Relaxed structures from a DFT study of the reaction O-H* + SiMe3Cl + NH3 → O-SiMe3* + NH3·HCl (first ligand exchange) on α-cristobalite SiO2(101) with 4.9 single silanols per nm²

They can include metastable forms and reference structures, such as a clean host or a free molecule. Learned potentials proposed many of the starting structures, and made any amorphous part.

A slab (C3H24O64Si33), relaxed in r2SCAN+rVV10 with the first 40 atoms held:
124
Lattice="12.8567 0 0 -2.0524 12.6918 0 0 0 27.5" pbc="T T F"
H 7.08 2.814 6
H 3.353 5.987 6
H -0.375 9.16 6
H 8.755 12.333 6
H 1.73 0.184 6.474
H 10.859 3.357 6.474
H 7.132 6.53 6.474
H 3.405 9.703 6.474
O 5.86 1.102 7.332
O 2.133 4.275 7.332
O 11.262 7.448 7.332
O 7.535 10.621 7.332
Si 6.589 2.542 7.355
Si 2.862 5.715 7.355
Si -0.866 8.888 7.355
Si 8.264 12.061 7.355
Si 2.254 0.294 7.843
O 9.266 0.518 7.774
Si 11.383 3.467 7.843
O 5.539 3.691 7.774
Si 7.656 6.64 7.843
O 1.812 6.864 7.774
Si 3.929 9.813 7.843
O 10.942 10.037 7.774
O 0 2.816 7.898
O 9.129 5.989 7.898
O 5.402 9.162 7.898
O 1.675 12.335 7.898
Si 5.232 0.017 8.345
O 2.383 1.84 8.29
Si 1.505 3.19 8.345
O 11.512 5.013 8.29
Si 10.634 6.363 8.345
O 7.785 8.186 8.29
Si 6.907 9.536 8.345
O 4.058 11.358 8.29
O 7.806 2.577 8.414
O 4.078 5.75 8.414
O 0.351 8.923 8.414
O 9.48 12.096 8.414
Si 10.774 11.237 8.848
Si 9.108 1.719 8.853
O 10.408 2.677 8.864
Si 5.379 4.894 8.853
O 6.681 5.848 8.863
Si 1.65 8.065 8.853
O 2.952 9.02 8.864
O -0.775 12.188 8.866
O 5.255 0.63 9.84
O 1.525 3.821 9.83
O 10.667 7.009 9.821
O 6.93 10.182 9.821
O 10.526 10.654 10.332
O 8.935 1.15 10.354
O 5.194 4.334 10.358
O 1.459 7.488 10.35
O 9.223 5.327 11.218
O 5.474 8.519 11.231
Si 4.609 0.4 11.3
O 0.107 2.136 11.261
Si 0.871 3.563 11.278
Si 9.996 6.749 11.258
Si 6.264 9.935 11.264
O 1.734 11.698 11.292
O 3.618 1.635 11.631
O -0.154 4.763 11.625
O 8.964 7.941 11.597
O 5.252 11.14 11.612
Si 9.414 1.358 11.889
Si 5.683 4.55 11.888
Si 1.936 7.698 11.884
Si 11.049 10.824 11.851
O -0.342 10.17 11.989
O 10.884 0.74 12.138
O 7.153 3.932 12.123
O 3.41 7.09 12.124
O 9.535 2.925 12.265
O 5.798 6.115 12.272
O 2.042 9.259 12.277
O -1.659 12.382 12.252
O 5.767 0.401 12.429
Si 12.438 1.081 12.384
O 2.033 3.594 12.404
Si 8.701 4.3 12.365
O 11.154 6.766 12.388
Si 4.951 7.485 12.37
O 7.429 9.936 12.386
Si 1.168 10.619 12.36
Si 8.739 9.062 12.746
O 8.353 0.595 12.832
Si 3.375 2.766 12.762
O 4.636 3.773 12.845
Si -0.382 5.907 12.75
O 0.891 6.901 12.832
O 10.022 10.045 12.831
Si 5.059 12.252 12.781
O 8.919 5.002 13.822
O 5.142 8.19 13.83
O 1.267 11.273 13.822
O -0.179 1.728 13.86
H 0.732 1.704 14.18
O 3.038 2.082 14.203
H 9.813 4.936 14.184
O -0.733 5.223 14.187
H 6.043 8.187 14.182
O 8.396 8.337 14.163
H 4.845 10.578 14.235
O 4.903 11.54 14.226
H 8.723 7.439 14.289
H -0.279 4.407 14.417
H 3.637 1.401 14.523
H 1.294 8.398 15.116
H -1.275 10.07 15.173
H 2.87 9.137 15.391
Si 1.066 10.845 15.418
H -1.219 11.792 15.543
C 1.819 9.166 15.689
C -0.76 10.826 15.771
H 2.952 12.315 16.024
H 3.454 0.41 16.413
C 1.943 12.152 16.412
H 1.765 8.884 16.743
H -0.958 10.606 16.823
H 2.038 11.848 17.457

A slab (C3H24O64Si33), relaxed in r2SCAN+rVV10 with the first 40 atoms held:
124
Lattice="12.8567 0 0 -2.0524 12.6918 0 0 0 27.5" pbc="T T F"
H 7.08 2.814 6
H 3.353 5.987 6
H -0.375 9.16 6
H 8.755 12.333 6
H 1.73 0.184 6.474
H 10.859 3.357 6.474
H 7.132 6.53 6.474
H 3.405 9.703 6.474
O 5.86 1.102 7.332
O 2.133 4.275 7.332
O 11.262 7.448 7.332
O 7.535 10.621 7.332
Si 6.589 2.542 7.355
Si 2.862 5.715 7.355
Si -0.866 8.888 7.355
Si 8.264 12.061 7.355
Si 2.254 0.295 7.843
O 9.267 0.518 7.773
Si 11.383 3.467 7.843
O 5.539 3.691 7.773
Si 7.656 6.64 7.843
O 1.812 6.864 7.773
Si 3.929 9.813 7.843
O 10.941 10.037 7.773
O 0 2.816 7.898
O 9.129 5.989 7.898
O 5.402 9.162 7.898
O 1.675 12.335 7.898
Si 5.232 0.017 8.345
O 2.383 1.84 8.29
Si 1.505 3.19 8.345
O 11.512 5.013 8.29
Si 10.634 6.363 8.345
O 7.785 8.186 8.29
Si 6.907 9.536 8.345
O 4.058 11.358 8.29
O 7.806 2.577 8.414
O 4.078 5.75 8.414
O 0.351 8.923 8.414
O 9.481 12.096 8.414
Si 9.108 1.72 8.849
Si 10.777 11.239 8.845
O 10.408 2.677 8.863
Si 5.377 4.893 8.857
O 6.681 5.846 8.864
Si 1.647 8.066 8.852
O 2.953 9.018 8.866
O -0.772 12.189 8.865
O 5.27 0.622 9.841
O 1.545 3.836 9.821
O 10.642 7 9.827
O 6.943 10.157 9.831
O 8.938 1.134 10.344
O 10.551 10.665 10.335
O 5.179 4.339 10.364
O 1.418 7.513 10.353
O 0.122 2.134 11.211
Si 4.639 0.373 11.301
Si 0.884 3.562 11.26
O 9.205 5.35 11.273
Si 9.996 6.762 11.285
O 5.481 8.507 11.271
Si 6.292 9.912 11.282
O 1.792 11.652 11.303
O 3.617 1.58 11.627
O -0.152 4.746 11.609
O 8.992 7.972 11.644
O 5.277 11.128 11.604
Si 11.078 10.855 11.849
Si 9.436 1.36 11.868
Si 5.666 4.522 11.901
Si 1.926 7.661 11.882
O 3.404 7.039 12.026
O -0.318 10.184 12
O 10.908 0.743 12.115
O 7.138 3.897 12.104
O 9.538 2.925 12.235
O -1.614 12.416 12.239
O 5.769 6.078 12.327
O 2.04 9.212 12.347
O 5.796 0.38 12.429
Si 12.459 1.101 12.352
O 2.045 3.57 12.387
Si 8.678 4.286 12.382
O 11.181 6.758 12.386
Si 4.926 7.453 12.375
O 7.443 9.917 12.414
Si 1.199 10.592 12.366
O 8.393 0.582 12.825
Si 3.366 2.714 12.756
O 4.628 3.716 12.849
Si -0.379 5.872 12.754
O 0.906 6.853 12.842
Si 8.792 9.1 12.796
O 10.046 10.117 12.84
Si 5.095 12.24 12.767
O -0.174 1.787 13.816
O 1.321 11.335 13.817
O 8.82 4.909 13.872
O 5.113 8.081 13.863
H 4.933 9.02 13.985
H 0.737 1.772 14.145
O 3.012 1.984 14.173
H 9.712 5.086 14.196
O -0.718 5.153 14.173
O 4.964 11.474 14.177
H 3.381 1.103 14.298
H -0.429 4.241 14.287
O 8.682 8.455 14.274
H 7.981 7.813 14.425
H 1.137 10.806 14.596
H 7.76 12.266 15.266
H 7.48 1.607 15.425
H 7.503 10.576 15.706
Si 5.381 11.846 15.753
H 5.871 1.073 15.918
C 7.211 11.603 15.94
C 6.94 0.919 16.081
H 4.646 9.621 16.559
H 3.336 10.803 16.665
C 4.41 10.659 16.806
H 7.539 11.82 16.96
H 7.163 1.206 17.112
H 4.627 10.801 17.867
